Relaxed crystal structures

CaAg3Ge2 (Imma), relaxed in r2SCAN:
{"group": "Imma", "cell": {"a": 8.875, "b": 9.938, "c": 5.561}, "sites": [["Ca", "4e", 0, 0.25, 0.7902], ["Ag", "4c", 0.25, 0.25, 0.25], ["Ag", "8f", 0.2182, 0, 0], ["Ge", "8h", 0, 0.0812, 0.3101]]}

CaAg3Ga2 (Imma), relaxed in r2SCAN:
{"group": "Imma", "cell": {"a": 8.577, "b": 9.781, "c": 5.659}, "sites": [["Ca", "4e", 0, 0.25, 0.78], ["Ag", "4c", 0.25, 0.25, 0.25], ["Ag", "8f", 0.2325, 0, 0], ["Ga", "8h", 0, 0.0829, 0.2883]]}

Ca5Rh6Ge6 (Im-3m), relaxed in r2SCAN:
{"group": "Im-3m", "cell": {"a": 8.657}, "sites": [["Ca", "2a", 0, 0, 0], ["Ca", "8c", 0.25, 0.25, 0.25], ["Rh", "12d", 0.25, 0, 0.5], ["Ge", "12e", 0.3486, 0, 0]]}
